Relaxed structures from a DFT study of B at the Σ3 (111)[1-10] symmetric tilt grain boundary (coherent twin) in fcc Cu

They can include metastable forms and reference structures, such as a clean host or a free molecule. Learned potentials proposed many of the starting structures, and made any amorphous part.

A bicrystal and its third vector (BCu144), relaxed in r2SCAN:
145
Lattice="7.5851 -4.3793 0 7.5851 4.3793 0 0.0001 0 24.8463" pbc="T T T"
Cu 5.04 -2.18 0.002
Cu 3.776 0.01 0.001
Cu 6.304 0.009 0.002
Cu 8.833 0.008 0.001
Cu 11.364 0.009 0.002
Cu 13.892 0.01 0.001
Cu 5.042 2.2 0.002
Cu 7.57 2.198 0.002
Cu 10.097 2.198 0.002
Cu 6.305 -2.908 2.064
Cu 8.834 -2.91 2.063
Cu 2.511 -0.722 2.065
Cu 5.039 -0.72 2.069
Cu 7.568 -0.722 2.064
Cu 10.099 -0.722 2.064
Cu 12.628 -0.72 2.069
Cu 3.777 1.471 2.065
Cu 6.305 1.469 2.069
Cu 8.834 1.467 2.069
Cu 11.362 1.469 2.069
Cu 7.571 3.658 2.065
Cu 7.57 -3.64 4.121
Cu 8.834 -1.451 4.121
Cu 3.773 -1.45 4.128
Cu 6.303 -1.449 4.129
Cu 11.364 -1.449 4.129
Cu 2.512 0.739 4.121
Cu 5.038 0.742 4.128
Cu 7.568 0.735 4.128
Cu 10.099 0.735 4.128
Cu 12.629 0.742 4.128
Cu 6.31 2.929 4.128
Cu 8.834 2.926 4.129
Cu 5.033 -2.173 6.191
Cu 7.568 -2.179 6.182
Cu 10.099 -2.179 6.182
Cu 1.248 0.007 6.182
Cu 3.773 0.011 6.187
Cu 6.295 0.012 6.191
Cu 8.834 0.005 6.187
Cu 11.372 0.012 6.191
Cu 13.894 0.011 6.187
Cu 5.049 2.207 6.19
Cu 7.572 2.188 6.191
Cu 10.095 2.188 6.191
Cu 6.285 -2.9 8.235
Cu 8.834 -2.91 8.233
Cu 2.513 -0.743 8.235
Cu 7.55 -0.709 8.236
Cu 10.117 -0.709 8.236
Cu 3.797 1.48 8.235
Cu 7.569 3.636 8.235
Cu 5.031 -0.715 8.272
Cu 12.636 -0.715 8.272
Cu 6.305 1.469 8.26
Cu 8.833 1.457 8.272
Cu 11.362 1.469 8.26
Cu 7.474 -3.695 10.244
Cu 8.833 -1.341 10.244
Cu 2.609 0.684 10.242
Cu 3.795 -1.47 10.34
Cu 6.306 -1.451 10.348
Cu 11.361 -1.451 10.349
Cu 5.067 0.733 10.34
Cu 12.6 0.733 10.34
Cu 7.562 0.765 10.34
Cu 10.105 0.765 10.34
Cu 6.287 2.91 10.34
Cu 8.834 2.93 10.349
B 8.835 -2.911 11.382
Cu 5.017 -2.169 12.439
Cu 3.775 0.01 12.427
Cu 6.283 0.024 12.439
Cu 8.833 0.008 12.428
Cu 11.384 0.025 12.439
Cu 13.891 0.01 12.428
Cu 5.065 2.21 12.439
Cu 7.567 2.172 12.439
Cu 10.1 2.172 12.439
Cu 7.484 -2.131 12.546
Cu 10.184 -2.13 12.547
Cu 1.248 -0.091 12.547
Cu 3.758 -1.446 14.516
Cu 7.564 0.72 14.516
Cu 10.103 0.72 14.516
Cu 5.027 0.753 14.516
Cu 12.64 0.753 14.516
Cu 6.324 2.933 14.516
Cu 7.566 -3.642 14.561
Cu 6.271 -1.431 14.554
Cu 8.833 -1.447 14.561
Cu 11.396 -1.431 14.554
Cu 2.515 0.737 14.561
Cu 8.833 2.889 14.554
Cu 6.305 -2.905 16.602
Cu 8.834 -2.911 16.617
Cu 2.508 -0.724 16.602
Cu 5.028 -0.713 16.595
Cu 7.564 -0.723 16.602
Cu 10.103 -0.723 16.602
Cu 12.64 -0.713 16.595
Cu 3.777 1.474 16.602
Cu 6.305 1.469 16.579
Cu 8.834 1.453 16.595
Cu 11.362 1.469 16.579
Cu 7.574 3.655 16.602
Cu 5.039 -2.18 18.653
Cu 7.568 -2.18 18.668
Cu 10.099 -2.18 18.668
Cu 1.249 0.007 18.668
Cu 3.775 0.01 18.66
Cu 6.304 0.01 18.653
Cu 8.834 0.006 18.661
Cu 11.363 0.01 18.653
Cu 13.893 0.01 18.66
Cu 5.043 2.199 18.653
Cu 7.569 2.197 18.653
Cu 10.098 2.197 18.653
Cu 7.569 -3.641 20.724
Cu 3.778 -1.451 20.719
Cu 8.834 -1.45 20.724
Cu 6.303 -1.449 20.721
Cu 11.365 -1.449 20.721
Cu 2.514 0.738 20.724
Cu 5.042 0.738 20.718
Cu 7.57 0.74 20.718
Cu 10.097 0.739 20.718
Cu 12.626 0.738 20.718
Cu 6.304 2.928 20.718
Cu 8.834 2.925 20.72
Cu 6.304 -2.91 22.78
Cu 8.834 -2.911 22.78
Cu 2.513 -0.722 22.78
Cu 5.04 -0.72 22.783
Cu 7.568 -0.72 22.78
Cu 10.099 -0.72 22.78
Cu 12.628 -0.72 22.783
Cu 3.778 1.469 22.78
Cu 6.305 1.469 22.78
Cu 8.834 1.467 22.783
Cu 11.362 1.469 22.78
Cu 7.569 3.657 22.78
Cu 7.569 -2.181 24.844
Cu 10.097 -2.181 24.844
Cu 1.248 0.009 24.844

A bicrystal and its third vector (BCu72), relaxed in r2SCAN:
73
Lattice="5.0567 4.3793 -0.0022 -2.5284 4.3793 0.0014 -0.0119 0.0013 24.9738" pbc="T T T"
Cu 1.262 1.469 2.06
Cu -0.002 3.658 2.06
Cu 2.525 3.657 2.06
Cu 1.262 5.849 2.061
Cu 3.787 5.849 2.059
Cu 2.526 8.037 2.058
Cu -0.003 0.735 4.117
Cu -1.266 2.925 4.122
Cu 1.263 2.924 4.123
Cu -0.001 5.115 4.125
Cu 2.526 5.113 4.121
Cu 1.261 7.305 4.126
Cu -0.004 2.189 6.178
Cu 2.528 2.193 6.194
Cu -1.271 4.379 6.183
Cu 1.266 4.38 6.184
Cu 3.795 4.384 6.187
Cu 2.526 6.568 6.179
Cu 1.255 1.457 8.233
Cu -0.01 3.643 8.226
Cu 2.546 3.664 8.26
Cu 1.27 5.837 8.251
Cu 3.781 5.849 8.252
Cu 2.524 8.005 8.259
Cu -0.097 0.663 10.278
Cu 1.269 2.99 10.261
Cu 0.044 5.081 10.262
Cu -1.273 2.912 10.408
Cu 2.519 5.125 10.367
Cu 1.249 7.276 10.389
B 1.232 1.455 11.449
Cu 1.227 4.383 12.477
Cu 3.763 4.394 12.497
Cu 2.491 6.556 12.518
Cu 2.571 2.248 12.619
Cu -1.321 4.304 12.65
Cu -0.098 2.211 12.651
Cu -0.016 5.109 14.645
Cu 2.5 5.106 14.592
Cu 1.26 7.319 14.642
Cu -0.034 0.731 14.683
Cu -1.305 2.91 14.694
Cu 1.24 2.935 14.65
Cu 1.244 1.467 16.715
Cu -0.023 3.655 16.716
Cu 2.506 3.657 16.699
Cu 1.246 5.847 16.693
Cu 3.76 5.837 16.72
Cu 2.503 8.036 16.732
Cu -0.025 2.197 18.776
Cu 2.507 2.199 18.771
Cu -1.286 4.388 18.782
Cu 1.241 4.389 18.768
Cu 3.765 4.386 18.781
Cu 2.502 6.577 18.777
Cu -0.025 0.739 20.841
Cu -1.291 2.93 20.844
Cu 1.239 2.93 20.833
Cu -0.024 5.119 20.839
Cu 2.502 5.12 20.838
Cu 1.239 7.308 20.842
Cu 1.239 1.473 22.898
Cu -0.025 3.662 22.9
Cu 2.502 3.661 22.898
Cu 1.239 5.851 22.899
Cu 3.766 5.851 22.9
Cu 2.502 8.042 22.903
Cu -0.016 2.201 24.967
Cu 2.513 2.201 24.966
Cu -1.279 4.392 24.967
Cu 1.249 4.39 24.967
Cu 3.776 4.391 24.967
Cu 2.512 6.581 24.965

A bicrystal and its third vector (BCu36), relaxed in r2SCAN:
37
Lattice="3.7926 2.1896 0.0002 -3.7926 2.1896 -0.0003 0.0015 -0.0009 25.1761" pbc="T T T"
Cu -1.275 1.468 2.045
Cu -0.011 3.657 2.046
Cu 1.253 1.468 2.053
Cu -0.013 0.736 4.107
Cu -1.272 2.926 4.107
Cu 1.254 2.93 4.107
Cu -2.539 2.202 6.168
Cu -0.006 2.195 6.168
Cu 2.514 2.195 6.168
Cu -1.274 1.467 8.215
Cu -0.01 3.657 8.215
Cu 1.254 1.468 8.254
Cu -0.072 0.7 10.308
Cu -1.209 2.89 10.307
Cu 1.256 3.001 10.308
B 1.256 1.466 11.529
Cu -2.537 2.134 12.77
Cu -0.062 2.227 12.769
Cu 2.573 2.227 12.771
Cu -0.01 0.737 14.851
Cu -1.274 2.926 14.851
Cu 1.254 2.927 14.852
Cu -1.274 1.467 16.911
Cu 1.254 1.467 16.915
Cu -0.01 3.656 16.911
Cu -2.537 2.193 18.974
Cu -0.012 2.198 18.974
Cu 2.522 2.198 18.974
Cu -0.008 0.737 21.035
Cu -1.274 2.927 21.035
Cu 1.255 2.925 21.035
Cu -1.272 1.466 23.093
Cu 1.256 1.466 23.098
Cu -0.008 3.656 23.093
Cu -2.537 2.197 25.159
Cu -0.009 2.196 25.159
Cu 2.519 2.196 25.159
